Relaxed structures from a DFT study of Y on Rh's site at the 1/2⟨110⟩ 60° dislocation in Rh (Fm-3m)

They can include metastable forms and reference structures, such as a clean host or a free molecule. Learned potentials proposed many of the starting structures, and made any amorphous part.

The defect in the dipole's cell (Rh629Y), relaxed in PBEsol with the first 426 atoms held:
630
Lattice="40.6923 0 -0.6684 1.2043 26.2167 0.6924 0 0 8.0214" pbc="T T T"
Rh 39.639 9.877 -0.299
Rh 22.783 5.244 -0.15
Rh 38.204 7.618 -0.202
Rh 35.098 9.699 -0.171
Rh 36.579 11.949 -0.233
Rh 33.828 0.95 -0.06
Rh 30.61 3.037 -0.112
Rh 35.337 3.162 -0.056
Rh 27.461 5.187 -0.125
Rh 32.133 5.243 -0.098
Rh 36.815 5.379 -0.078
Rh 24.398 7.395 -0.107
Rh 29.011 7.377 -0.102
Rh 19.806 7.525 -0.113
Rh 33.62 7.463 -0.122
Rh 25.966 9.565 -0.075
Rh 30.534 9.587 -0.102
Rh 21.406 9.667 -0.066
Rh 32.038 11.811 -0.119
Rh 38.6 1.124 0.007
Rh 40.088 3.338 0.003
Rh 2.021 7.829 0.24
Rh 0.868 5.543 0.703
Rh 36.815 22.917 0.705
Rh 38.303 25.131 0.701
Rh 2.701 1.299 0.774
Rh 40.088 20.876 0.786
Rh 41.566 23.092 0.764
Rh 7.524 1.367 0.937
Rh 4.237 3.482 0.891
Rh 40.325 14.306 0.942
Rh 38.699 18.637 0.91
Rh 12.33 1.321 1.006
Rh 9.119 3.534 1.036
Rh 40.47 7.722 1.049
Rh 38.845 12.043 1.031
Rh 37.264 16.377 1.008
Rh 13.991 3.427 1.091
Rh 5.761 5.64 1.101
Rh 37.373 9.78 1.11
Rh 35.793 14.118 1.095
Rh 25.124 5.201 1.198
Rh 29.797 5.202 1.227
Rh 20.435 5.313 1.179
Rh 34.471 5.305 1.249
Rh 15.682 5.508 1.171
Rh 10.679 5.668 1.161
Rh 22.096 7.448 1.227
Rh 26.704 7.371 1.234
Rh 31.317 7.41 1.23
Rh 35.918 7.533 1.186
Rh 17.535 7.624 1.223
Rh 13.092 7.872 1.235
Rh 32.817 9.634 1.207
Rh 34.31 11.87 1.167
Rh 36.211 1.033 1.312
Rh 32.972 3.09 1.255
Rh 37.709 3.246 1.306
Rh 39.172 5.462 1.281
Rh 8.712 7.89 1.279
Rh 23.683 9.601 1.267
Rh 28.251 9.561 1.252
Rh 19.139 9.757 1.275
Rh 14.644 9.988 1.295
Rh 10.167 10.113 1.344
Rh 16.198 12.118 1.341
Rh 4.257 7.856 1.431
Rh 5.706 10.07 1.444
Rh 7.198 12.293 1.428
Rh 11.697 12.292 1.371
Rh 13.247 14.443 1.402
Rh 8.709 14.504 1.432
Rh 14.805 16.59 1.442
Rh 2.382 25.305 1.436
Rh 2.685 12.212 1.54
Rh 4.172 14.444 1.496
Rh 1.112 16.556 1.548
Rh 5.676 16.668 1.478
Rh 10.244 16.691 1.451
Rh 2.59 18.792 1.498
Rh 7.199 18.879 1.478
Rh 11.812 18.861 1.483
Rh 4.077 21.012 1.474
Rh 13.427 21.012 1.526
Rh 8.749 21.069 1.501
Rh 5.6 23.218 1.488
Rh 7.151 25.407 1.544
Rh 1.209 9.975 1.613
Rh 15.054 23.141 1.586
Rh 10.326 23.24 1.551
Rh 11.919 25.398 1.622
Rh 35.906 25.035 1.999
Rh 0.304 1.219 2.051
Rh 1.797 3.434 2.077
Rh 37.731 20.793 2.1
Rh 39.194 23.009 2.075
Rh 40.692 25.222 2.07
Rh 5.11 1.342 2.204
Rh 40.986 18.722 2.196
Rh 9.931 1.367 2.315
Rh 6.673 3.512 2.323
Rh 3.327 5.594 2.303
Rh 41.111 12.137 2.288
Rh 39.531 16.474 2.272
Rh 36.434 18.532 2.334
Rh 14.732 1.227 2.363
Rh 16.392 3.313 2.441
Rh 11.568 3.517 2.406
Rh 39.639 9.877 2.374
Rh 36.579 11.949 2.441
Rh 38.059 14.212 2.351
Rh 22.783 5.244 2.524
Rh 27.461 5.187 2.549
Rh 18.073 5.403 2.511
Rh 13.223 5.612 2.504
Rh 8.193 5.663 2.482
Rh 38.204 7.618 2.472
Rh 35.098 9.699 2.502
Rh 33.828 0.95 2.613
Rh 30.61 3.037 2.562
Rh 35.337 3.162 2.617
Rh 32.133 5.243 2.576
Rh 36.815 5.379 2.596
Rh 24.398 7.395 2.567
Rh 29.011 7.377 2.572
Rh 19.806 7.525 2.561
Rh 33.62 7.463 2.552
Rh 15.296 7.746 2.563
Rh 10.905 7.923 2.589
Rh 25.966 9.565 2.599
Rh 30.534 9.587 2.572
Rh 21.406 9.667 2.608
Rh 16.886 9.868 2.619
Rh 32.038 11.811 2.554
Rh 38.6 1.124 2.681
Rh 40.088 3.338 2.677
Rh 6.492 7.859 2.666
Rh 7.936 10.096 2.723
Rh 12.404 10.082 2.652
Rh 18.446 12.002 2.666
Rh 13.949 12.223 2.691
Rh 9.446 12.31 2.731
Rh 15.511 14.36 2.73
Rh 4.946 12.263 2.812
Rh 6.442 14.485 2.795
Rh 10.978 14.492 2.751
Rh 3.393 16.621 2.843
Rh 7.96 16.694 2.798
Rh 12.528 16.655 2.783
Rh 4.893 18.845 2.82
Rh 14.114 18.809 2.823
Rh 9.506 18.885 2.816
Rh 1.739 20.95 2.801
Rh 6.413 21.054 2.822
Rh 3.238 23.165 2.794
Rh 4.764 25.371 2.82
Rh 2.021 7.829 2.913
Rh 3.464 10.04 2.855
Rh 1.901 14.385 2.884
Rh 11.086 21.055 2.852
Rh 7.963 23.243 2.859
Rh 12.687 23.206 2.908
Rh 9.538 25.418 2.928
Rh 14.3 25.339 2.979
Rh 2.701 1.299 3.447
Rh 0.868 5.543 3.376
Rh 36.815 22.917 3.379
Rh 41.566 23.092 3.438
Rh 38.303 25.131 3.375
Rh 40.088 20.876 3.459
Rh 7.524 1.367 3.611
Rh 4.237 3.482 3.565
Rh 40.325 14.306 3.616
Rh 38.699 18.637 3.584
Rh 12.33 1.321 3.679
Rh 9.119 3.534 3.71
Rh 40.47 7.722 3.722
Rh 38.845 12.043 3.705
Rh 37.264 16.377 3.682
Rh 13.991 3.427 3.765
Rh 15.682 5.508 3.845
Rh 5.761 5.64 3.775
Rh 10.679 5.668 3.835
Rh 37.373 9.78 3.784
Rh 34.31 11.87 3.84
Rh 35.793 14.118 3.769
Rh 32.972 3.09 3.929
Rh 25.124 5.201 3.871
Rh 29.797 5.202 3.901
Rh 20.435 5.313 3.852
Rh 34.471 5.305 3.923
Rh 22.096 7.448 3.901
Rh 26.704 7.371 3.908
Rh 31.317 7.41 3.904
Rh 35.918 7.533 3.86
Rh 17.535 7.624 3.897
Rh 13.092 7.872 3.909
Rh 23.683 9.601 3.941
Rh 28.251 9.561 3.926
Rh 32.817 9.634 3.881
Rh 19.139 9.757 3.949
Rh 36.211 1.033 3.985
Rh 37.709 3.246 3.98
Rh 39.172 5.462 3.955
Rh 8.712 7.89 3.953
Rh 14.644 9.988 3.969
Rh 10.167 10.113 4.018
Rh 16.198 12.118 4.015
Rh 11.697 12.292 4.044
Rh 4.257 7.856 4.105
Rh 5.706 10.07 4.117
Rh 7.198 12.293 4.102
Rh 13.247 14.443 4.076
Rh 8.709 14.504 4.106
Rh 14.805 16.59 4.116
Rh 10.244 16.691 4.125
Rh 4.077 21.012 4.148
Rh 2.382 25.305 4.11
Rh 2.685 12.212 4.213
Rh 4.172 14.444 4.17
Rh 1.112 16.556 4.222
Rh 5.676 16.668 4.152
Rh 2.59 18.792 4.172
Rh 7.199 18.879 4.152
Rh 11.812 18.861 4.156
Rh 13.427 21.012 4.2
Rh 8.749 21.069 4.175
Rh 5.6 23.218 4.161
Rh 10.326 23.24 4.225
Rh 7.151 25.407 4.217
Rh 1.209 9.975 4.286
Rh 15.054 23.141 4.26
Rh 11.919 25.398 4.295
Rh 0.304 1.219 4.725
Rh 39.194 23.009 4.749
Rh 35.906 25.035 4.672
Rh 40.692 25.222 4.744
Rh 1.797 3.434 4.751
Rh 37.731 20.793 4.774
Rh 5.11 1.342 4.877
Rh 39.531 16.474 4.946
Rh 40.986 18.722 4.87
Rh 14.732 1.227 5.036
Rh 9.931 1.367 4.989
Rh 6.672 3.512 4.996
Rh 3.327 5.594 4.977
Rh 39.639 9.877 5.048
Rh 41.111 12.137 4.962
Rh 38.059 14.212 5.025
Rh 36.434 18.532 5.008
Rh 16.392 3.313 5.115
Rh 11.568 3.517 5.079
Rh 38.204 7.618 5.146
Rh 36.579 11.949 5.114
Rh 30.61 3.037 5.236
Rh 22.783 5.244 5.198
Rh 27.461 5.187 5.223
Rh 32.133 5.243 5.25
Rh 18.073 5.403 5.184
Rh 13.223 5.612 5.177
Rh 8.193 5.663 5.156
Rh 24.398 7.395 5.241
Rh 29.011 7.377 5.246
Rh 19.806 7.525 5.234
Rh 33.62 7.463 5.226
Rh 15.296 7.746 5.237
Rh 30.534 9.587 5.246
Rh 35.098 9.699 5.176
Rh 32.038 11.811 5.228
Rh 33.828 0.95 5.287
Rh 35.337 3.162 5.291
Rh 40.088 3.338 5.35
Rh 36.815 5.379 5.27
Rh 6.492 7.859 5.34
Rh 10.905 7.923 5.263
Rh 25.966 9.565 5.272
Rh 21.406 9.667 5.282
Rh 16.886 9.868 5.293
Rh 12.404 10.082 5.325
Rh 18.446 12.002 5.34
Rh 38.6 1.124 5.354
Rh 7.936 10.096 5.397
Rh 13.949 12.223 5.365
Rh 9.446 12.31 5.404
Rh 15.511 14.36 5.403
Rh 10.978 14.492 5.425
Rh 3.464 10.04 5.529
Rh 4.946 12.263 5.486
Rh 6.442 14.485 5.469
Rh 3.393 16.621 5.517
Rh 7.96 16.694 5.472
Rh 12.528 16.655 5.456
Rh 4.893 18.845 5.494
Rh 14.114 18.809 5.497
Rh 9.506 18.885 5.49
Rh 1.739 20.95 5.475
Rh 6.413 21.054 5.496
Rh 11.086 21.055 5.526
Rh 3.238 23.165 5.468
Rh 7.963 23.243 5.533
Rh 4.764 25.371 5.494
Rh 2.021 7.829 5.587
Rh 1.901 14.385 5.557
Rh 12.687 23.206 5.582
Rh 9.538 25.418 5.602
Rh 14.3 25.339 5.653
Rh 0.868 5.543 6.05
Rh 38.303 25.131 6.049
Rh 2.701 1.299 6.121
Rh 40.088 20.876 6.133
Rh 36.815 22.917 6.052
Rh 41.566 23.092 6.112
Rh 4.237 3.482 6.239
Rh 7.524 1.367 6.284
Rh 40.325 14.306 6.29
Rh 38.699 18.637 6.258
Rh 12.33 1.321 6.353
Rh 13.991 3.427 6.438
Rh 9.119 3.534 6.383
Rh 5.761 5.64 6.449
Rh 40.47 7.722 6.396
Rh 38.845 12.043 6.378
Rh 35.793 14.118 6.442
Rh 37.264 16.377 6.356
Rh 25.124 5.201 6.545
Rh 20.435 5.313 6.526
Rh 15.682 5.508 6.518
Rh 10.679 5.668 6.509
Rh 35.918 7.533 6.533
Rh 37.373 9.78 6.457
Rh 34.31 11.87 6.514
Rh 32.972 3.09 6.603
Rh 29.797 5.202 6.575
Rh 34.471 5.305 6.596
Rh 39.172 5.462 6.629
Rh 22.096 7.448 6.574
Rh 26.704 7.371 6.581
Rh 31.317 7.41 6.577
Rh 17.535 7.624 6.571
Rh 8.712 7.89 6.627
Rh 13.092 7.872 6.583
Rh 23.683 9.601 6.614
Rh 28.251 9.561 6.599
Rh 32.817 9.634 6.554
Rh 19.139 9.757 6.622
Rh 14.644 9.988 6.643
Rh 36.211 1.033 6.659
Rh 37.709 3.246 6.654
Rh 10.167 10.113 6.691
Rh 16.198 12.118 6.689
Rh 11.697 12.292 6.718
Rh 4.257 7.856 6.778
Rh 5.706 10.071 6.791
Rh 7.198 12.293 6.775
Rh 4.172 14.444 6.843
Rh 13.247 14.443 6.75
Rh 8.709 14.504 6.78
Rh 14.805 16.59 6.79
Rh 5.676 16.668 6.826
Rh 10.244 16.691 6.799
Rh 2.59 18.792 6.846
Rh 7.199 18.879 6.826
Rh 11.812 18.861 6.83
Rh 4.077 21.012 6.821
Rh 8.749 21.069 6.848
Rh 5.6 23.218 6.835
Rh 2.382 25.305 6.784
Rh 2.685 12.212 6.887
Rh 1.112 16.556 6.895
Rh 13.427 21.012 6.874
Rh 15.054 23.141 6.934
Rh 10.326 23.24 6.898
Rh 7.151 25.407 6.891
Rh 1.209 9.975 6.96
Rh 11.919 25.398 6.969
Rh 35.906 25.035 7.346
Rh 0.304 1.219 7.398
Rh 1.797 3.434 7.424
Rh 37.731 20.793 7.447
Rh 39.194 23.009 7.422
Rh 40.692 25.222 7.417
Rh 40.986 18.722 7.544
Rh 5.11 1.342 7.551
Rh 41.111 12.137 7.635
Rh 39.531 16.474 7.62
Rh 14.732 1.227 7.71
Rh 9.931 1.367 7.662
Rh 6.672 3.512 7.67
Rh 3.327 5.594 7.651
Rh 38.059 14.212 7.698
Rh 36.434 18.532 7.681
Rh 16.392 3.313 7.788
Rh 11.568 3.517 7.753
Rh 8.193 5.663 7.829
Rh 18.073 5.403 7.858
Rh 13.223 5.612 7.851
Rh 15.296 7.746 7.911
Rh 10.905 7.924 7.936
Rh 6.492 7.859 8.014
Rh 16.886 9.868 7.967
Rh 12.404 10.082 7.999
Rh 18.446 12.002 8.014
Rh 13.949 12.223 8.038
Rh 7.936 10.096 8.07
Rh 9.446 12.31 8.078
Rh 15.511 14.36 8.078
Rh 6.442 14.485 8.143
Rh 10.978 14.492 8.1
Rh 7.96 16.694 8.146
Rh 12.528 16.655 8.131
Rh 1.739 20.95 8.149
Rh 3.238 23.165 8.142
Rh 3.464 10.04 8.202
Rh 4.946 12.263 8.16
Rh 1.901 14.385 8.232
Rh 3.393 16.621 8.191
Rh 4.893 18.845 8.168
Rh 14.114 18.809 8.171
Rh 9.506 18.885 8.164
Rh 6.413 21.054 8.171
Rh 11.086 21.055 8.2
Rh 7.963 23.243 8.207
Rh 4.764 25.371 8.168
Rh 12.687 23.206 8.256
Rh 14.3 25.339 8.327
Rh 9.538 25.418 8.276
Rh 19.516 1.018 -0.281
Rh 24.287 0.858 -0.24
Rh 29.061 0.851 -0.163
Rh 25.885 3.015 -0.172
Rh 21.156 3.12 -0.209
Rh 33.528 14.04 -0.165
Rh 27.505 11.74 -0.058
Rh 29.018 13.955 -0.054
Rh 22.961 11.81 -0.028
Rh 24.513 13.95 0.004
Rh 26.055 16.109 0.029
Rh 23.161 18.399 0.137
Rh 27.521 18.369 0.089
Y 25.48 20.561 0.198
Rh 30.475 20.613 0.289
Rh 22.215 22.843 0.284
Rh 27.179 22.767 0.362
Rh 23.867 24.951 0.375
Rh 31.985 22.776 0.5
Rh 28.735 24.92 0.455
Rh 33.514 24.96 0.606
Rh 35.347 20.712 0.675
Rh 17.125 1.122 1.041
Rh 26.67 0.837 1.129
Rh 21.903 0.929 1.071
Rh 23.524 3.051 1.144
Rh 18.779 3.211 1.115
Rh 34.193 18.426 1.131
Rh 31.449 0.889 1.232
Rh 28.248 3.013 1.193
Rh 31.269 13.99 1.236
Rh 32.751 16.21 1.189
Rh 25.233 11.754 1.297
Rh 29.771 11.767 1.253
Rh 20.698 11.893 1.319
Rh 26.772 13.917 1.313
Rh 28.278 16.149 1.327
Rh 22.258 14.026 1.358
Rh 17.765 14.256 1.384
Rh 23.802 16.144 1.394
Rh 19.33 16.396 1.43
Rh 29.73 18.386 1.378
Rh 25.326 18.209 1.488
Rh 20.935 18.527 1.484
Rh 16.407 18.73 1.489
Rh 18.111 20.856 1.539
Rh 22.831 20.649 1.565
Rh 28.102 20.592 1.591
Rh 19.801 22.955 1.608
Rh 24.587 22.784 1.679
Rh 26.276 24.887 1.742
Rh 21.465 25.042 1.689
Rh 16.681 25.251 1.659
Rh 32.904 20.662 1.766
Rh 29.558 22.75 1.75
Rh 31.113 24.919 1.86
Rh 34.419 22.825 1.976
Rh 24.292 0.86 2.433
Rh 19.514 1.021 2.391
Rh 35.005 16.279 2.435
Rh 29.057 0.847 2.513
Rh 25.886 3.015 2.502
Rh 21.155 3.12 2.466
Rh 33.529 14.04 2.508
Rh 27.506 11.739 2.617
Rh 22.961 11.809 2.647
Rh 29.019 13.955 2.62
Rh 30.51 16.179 2.603
Rh 31.963 18.389 2.606
Rh 24.512 13.943 2.677
Rh 20.013 14.143 2.708
Rh 26.061 16.07 2.711
Rh 21.572 16.275 2.753
Rh 17.074 16.5 2.775
Rh 23.145 18.397 2.807
Rh 27.505 18.372 2.759
Rh 18.681 18.635 2.824
Rh 25.479 20.555 2.906
Rh 20.454 20.758 2.895
Rh 15.763 20.942 2.873
Rh 17.417 23.056 2.935
Rh 30.5 20.616 2.971
Rh 27.059 22.692 3.009
Rh 22.192 22.844 2.965
Rh 19.069 25.149 3.009
Rh 28.681 24.878 3.126
Rh 23.856 24.967 3.064
Rh 31.989 22.781 3.174
Rh 35.348 20.712 3.349
Rh 33.513 24.96 3.28
Rh 21.906 0.924 3.746
Rh 17.125 1.123 3.715
Rh 26.67 0.832 3.801
Rh 23.522 3.054 3.818
Rh 18.778 3.21 3.789
Rh 34.194 18.425 3.804
Rh 31.446 0.886 3.905
Rh 28.246 3.012 3.867
Rh 29.772 11.767 3.927
Rh 31.269 13.988 3.909
Rh 32.752 16.21 3.864
Rh 25.233 11.753 3.971
Rh 20.698 11.896 3.993
Rh 26.772 13.923 3.991
Rh 22.259 14.033 4.031
Rh 28.286 16.158 3.997
Rh 29.729 18.393 4.05
Rh 17.766 14.257 4.057
Rh 23.81 16.16 4.069
Rh 19.33 16.394 4.103
Rh 25.331 18.273 4.123
Rh 20.932 18.522 4.157
Rh 16.407 18.73 4.162
Rh 28.036 20.59 4.242
Rh 22.932 20.654 4.221
Rh 18.113 20.857 4.214
Rh 24.623 22.732 4.324
Rh 19.798 22.959 4.282
Rh 16.682 25.251 4.333
Rh 32.903 20.664 4.44
Rh 29.545 22.736 4.42
Rh 26.273 24.879 4.418
Rh 21.455 25.048 4.362
Rh 31.1 24.912 4.53
Rh 34.424 22.826 4.649
Rh 24.292 0.861 5.107
Rh 19.514 1.02 5.068
Rh 21.154 3.121 5.136
Rh 35.004 16.279 5.109
Rh 29.055 0.846 5.184
Rh 25.886 3.016 5.175
Rh 33.528 14.04 5.183
Rh 27.505 11.74 5.289
Rh 22.961 11.81 5.32
Rh 29.019 13.956 5.294
Rh 30.511 16.178 5.275
Rh 31.965 18.386 5.278
Rh 24.512 13.946 5.352
Rh 20.013 14.142 5.382
Rh 26.062 16.081 5.362
Rh 21.571 16.275 5.427
Rh 17.074 16.5 5.448
Rh 27.505 18.376 5.448
Rh 23.141 18.397 5.49
Rh 18.681 18.635 5.5
Rh 25.496 20.531 5.52
Rh 20.455 20.756 5.54
Rh 15.764 20.942 5.544
Rh 30.51 20.612 5.63
Rh 22.194 22.846 5.625
Rh 17.417 23.056 5.61
Rh 27.057 22.688 5.709
Rh 23.85 24.975 5.706
Rh 19.069 25.149 5.684
Rh 31.995 22.782 5.848
Rh 28.677 24.877 5.798
Rh 35.349 20.712 6.022
Rh 33.516 24.961 5.952
Rh 21.903 0.931 6.423
Rh 17.125 1.122 6.389
Rh 26.667 0.836 6.474
Rh 28.247 3.013 6.54
Rh 23.524 3.052 6.491
Rh 18.779 3.211 6.463
Rh 32.751 16.211 6.539
Rh 34.193 18.426 6.479
Rh 31.451 0.89 6.579
Rh 25.233 11.755 6.645
Rh 29.771 11.767 6.601
Rh 31.269 13.989 6.583
Rh 20.697 11.893 6.666
Rh 26.771 13.919 6.665
Rh 22.257 14.027 6.705
Rh 17.765 14.256 6.731
Rh 23.803 16.147 6.743
Rh 28.279 16.152 6.668
Rh 29.734 18.385 6.717
Rh 19.329 16.395 6.777
Rh 25.325 18.21 6.75
Rh 20.935 18.528 6.834
Rh 16.407 18.73 6.836
Rh 22.822 20.646 6.877
Rh 28.115 20.586 6.898
Rh 18.11 20.857 6.889
Rh 24.573 22.797 6.971
Rh 19.799 22.955 6.956
Rh 21.463 25.043 7.036
Rh 16.681 25.251 7.006
Rh 32.903 20.662 7.114
Rh 29.569 22.751 7.089
Rh 26.272 24.882 7.091
Rh 31.119 24.92 7.201
Rh 34.418 22.825 7.323
Rh 35.005 16.279 7.783
Rh 30.508 16.177 7.95
Rh 31.961 18.392 7.956
Rh 20.012 14.141 8.056
Rh 21.566 16.267 8.1
Rh 17.075 16.501 8.122
Rh 18.684 18.637 8.173
Rh 20.478 20.761 8.229
Rh 15.766 20.942 8.219
Rh 17.421 23.056 8.283
Rh 19.07 25.148 8.357
